Relaxed structures: Pd(001) on LiTaO3(11−20) (lithium niobate structure)

The metal film is strained to fit the substrate, and the learned potential PET-MAD placed it. DFT then relaxed the substrate's upper half and the film's two nearest planes, with the rest of the film rigid.

The substrate's slab alone (16 Li, 48 O and 16 Ta atoms), relaxed in r2SCAN+rVV10:
80
Lattice="-6.9979 5.4349 0 -7.9607 -5.4349 0 0 0 29.1905" pbc="T T F"
Li -6.702 -1.518 5.5
Li -6.221 3.917 5.5
O -12.945 0.146 5.868
O -5.466 0.146 5.868
O -7.687 -3.07 6.185
O -7.205 2.365 6.185
O -8.052 -0.55 6.548
O -7.571 4.885 6.548
Ta -7.146 -4.715 7.097
O -10.702 -1.953 7.128
O -3.223 -1.953 7.128
Ta -6.665 0.72 7.097
Li -11.514 -0.266 7.16
Li -4.035 -0.266 7.16
Ta -8.926 -2.094 7.436
Ta -8.445 3.341 7.436
O -8.872 -3.904 8.319
O -13.277 -0.723 8.332
O -5.798 -0.723 8.332
O -8.391 1.531 8.319
Li -4.778 -2.41 8.436
Li -4.297 3.025 8.436
O -6.229 -3.633 8.541
O -5.748 1.802 8.541
O -8.604 -1.261 9.078
O -8.123 4.174 9.078
O -10.889 0.478 9.152
O -3.409 0.478 9.152
Ta -12.814 0.293 9.916
Ta -5.335 0.293 9.916
Ta -9.149 0.529 9.919
Ta -1.669 0.529 9.919
Li -7.641 -2.754 9.97
Li -7.16 2.681 9.97
O -7.619 -4.917 10.551
O -7.137 0.518 10.551
O -9.757 -3.256 10.812
O -9.275 2.179 10.812
O -12.423 -1.305 10.862
O -4.944 -1.305 10.862
O -12.116 1.384 11.449
O -4.635 1.384 11.447
O -9.543 -0.506 11.548
O -2.063 -0.506 11.547
O -7.376 -2.259 11.839
O -6.894 3.174 11.84
Li -3.856 -0.187 12.338
Li -7.959 -5.419 12.383
Ta -5.539 -2.502 12.444
Li -11.331 -0.182 12.352
Li -7.476 0.014 12.382
Ta -5.057 2.934 12.441
Ta -9.29 -2.193 12.511
Ta -8.809 3.243 12.512
O -11.139 -2.142 13.084
O -3.661 -2.143 13.083
O -9.045 -4.015 13.327
O -13.31 -0.589 13.288
O -5.827 -0.588 13.289
O -8.563 1.421 13.326
O -5.96 -3.386 14.061
O -8.645 -1.27 14.082
O -5.469 2.047 14.06
O -8.165 4.163 14.081
O -10.956 0.113 14.922
O -3.474 0.109 14.945
Ta -12.933 0.112 14.96
Ta -5.451 0.113 14.961
Ta -9.02 0.706 14.977
Ta -1.542 0.707 14.981
Li -7.199 -2.378 15.24
Li -6.709 3.048 15.244
Li -11.187 -2.018 15.279
Li -3.708 -2.014 15.302
O -7.685 -4.771 15.678
O -7.199 0.677 15.672
O -9.945 -3.249 15.87
O -12.98 -1.435 15.89
O -5.51 -1.434 15.892
O -9.472 2.177 15.877

The substrate's slab alone (16 Li, 48 O and 16 Ta atoms), relaxed in r2SCAN+rVV10:
80
Lattice="-6.9979 5.4349 0 -7.9607 -5.4349 0 0 0 29.1905" pbc="T T F"
Li -6.702 -1.518 5.5
Li -6.221 3.917 5.5
O -12.945 0.146 5.868
O -5.466 0.146 5.868
O -7.687 -3.07 6.185
O -7.205 2.365 6.185
O -8.052 -0.55 6.548
O -7.571 4.885 6.548
Ta -7.146 -4.715 7.097
O -10.702 -1.953 7.128
O -3.223 -1.953 7.128
Ta -6.665 0.72 7.097
Li -11.514 -0.266 7.16
Li -4.035 -0.266 7.16
Ta -8.926 -2.094 7.436
Ta -8.445 3.341 7.436
O -8.872 -3.904 8.319
O -13.277 -0.723 8.332
O -5.798 -0.723 8.332
O -8.391 1.531 8.319
Li -4.778 -2.41 8.436
Li -4.297 3.025 8.436
O -6.229 -3.633 8.541
O -5.748 1.802 8.541
O -8.604 -1.261 9.078
O -8.123 4.174 9.078
O -10.889 0.478 9.152
O -3.409 0.478 9.152
Ta -12.814 0.293 9.916
Ta -5.335 0.293 9.916
Ta -9.149 0.529 9.919
Ta -1.669 0.529 9.919
Li -7.641 -2.754 9.97
Li -7.16 2.681 9.97
O -7.619 -4.917 10.551
O -7.137 0.518 10.551
O -9.757 -3.256 10.812
O -9.275 2.179 10.812
O -12.428 -1.268 10.91
O -4.948 -1.268 10.91
O -9.596 -0.504 11.518
O -2.116 -0.504 11.518
O -12.161 1.414 11.466
O -4.682 1.414 11.466
O -7.365 -2.181 11.838
O -6.883 3.254 11.838
Li -11.377 -0.172 12.311
Li -3.897 -0.172 12.311
Li -14.872 -0.034 12.387
Li -7.392 -0.034 12.387
Ta -5.574 -2.504 12.514
Ta -9.316 -2.19 12.47
Ta -5.092 2.931 12.514
Ta -8.835 3.245 12.47
O -11.126 -2.235 13.118
O -3.647 -2.235 13.118
O -8.869 -3.984 13.286
O -13.177 -0.579 13.346
O -5.698 -0.579 13.346
O -8.387 1.451 13.286
O -8.701 -1.176 13.993
O -8.219 4.259 13.993
O -6.07 -3.308 14.15
O -5.589 2.127 14.15
O -10.853 0.661 14.923
Ta -8.887 0.734 14.926
O -3.374 0.661 14.923
Ta -1.408 0.734 14.926
Ta -12.806 0.122 15.025
Ta -5.326 0.122 15.025
Li -7.639 -2.248 15.246
Li -7.158 3.187 15.246
Li -11.201 -2.6 15.277
Li -10.719 2.835 15.277
O -7.627 -5.201 15.699
O -7.146 0.234 15.699
O -9.365 -3.129 15.828
O -8.883 2.306 15.828
O -12.392 -1.341 15.952
O -4.913 -1.341 15.952

The strained film alone (44 Pd atoms), relaxed in r2SCAN+rVV10:
44
Lattice="-6.9979 5.4349 0 -7.9607 -5.4349 0 0 0 29.1905" pbc="T T F"
Pd -7.56 -4.721 17.888
Pd -6.661 -2.251 17.888
Pd -9.293 -1.263 17.888
Pd -3.13 -0.769 17.888
Pd -11.925 -0.275 17.888
Pd -5.762 0.219 17.888
Pd -8.394 1.208 17.888
Pd -2.231 1.702 17.888
Pd -11.027 2.196 17.888
Pd -4.863 2.69 17.888
Pd -7.495 3.678 17.888
Pd -8.428 -2.992 19.857
Pd -11.06 -2.004 19.857
Pd -4.897 -1.51 19.857
Pd -7.529 -0.522 19.857
Pd -1.366 -0.028 19.857
Pd -10.161 0.467 19.857
Pd -3.998 0.961 19.857
Pd -12.793 1.455 19.857
Pd -6.63 1.949 19.857
Pd -9.262 2.937 19.857
Pd -5.731 4.419 19.857
Pd -7.561 -4.721 21.849
Pd -6.662 -2.251 21.849
Pd -9.294 -1.263 21.849
Pd -3.131 -0.769 21.849
Pd -11.926 -0.275 21.849
Pd -5.763 0.219 21.849
Pd -8.395 1.208 21.849
Pd -2.232 1.702 21.849
Pd -11.027 2.196 21.849
Pd -4.864 2.69 21.849
Pd -7.497 3.678 21.849
Pd -8.427 -2.992 23.795
Pd -11.06 -2.004 23.795
Pd -4.896 -1.51 23.795
Pd -7.529 -0.522 23.795
Pd -1.365 -0.028 23.795
Pd -10.161 0.467 23.795
Pd -3.998 0.961 23.795
Pd -12.793 1.455 23.795
Pd -6.63 1.949 23.795
Pd -9.262 2.937 23.795
Pd -5.731 4.419 23.795
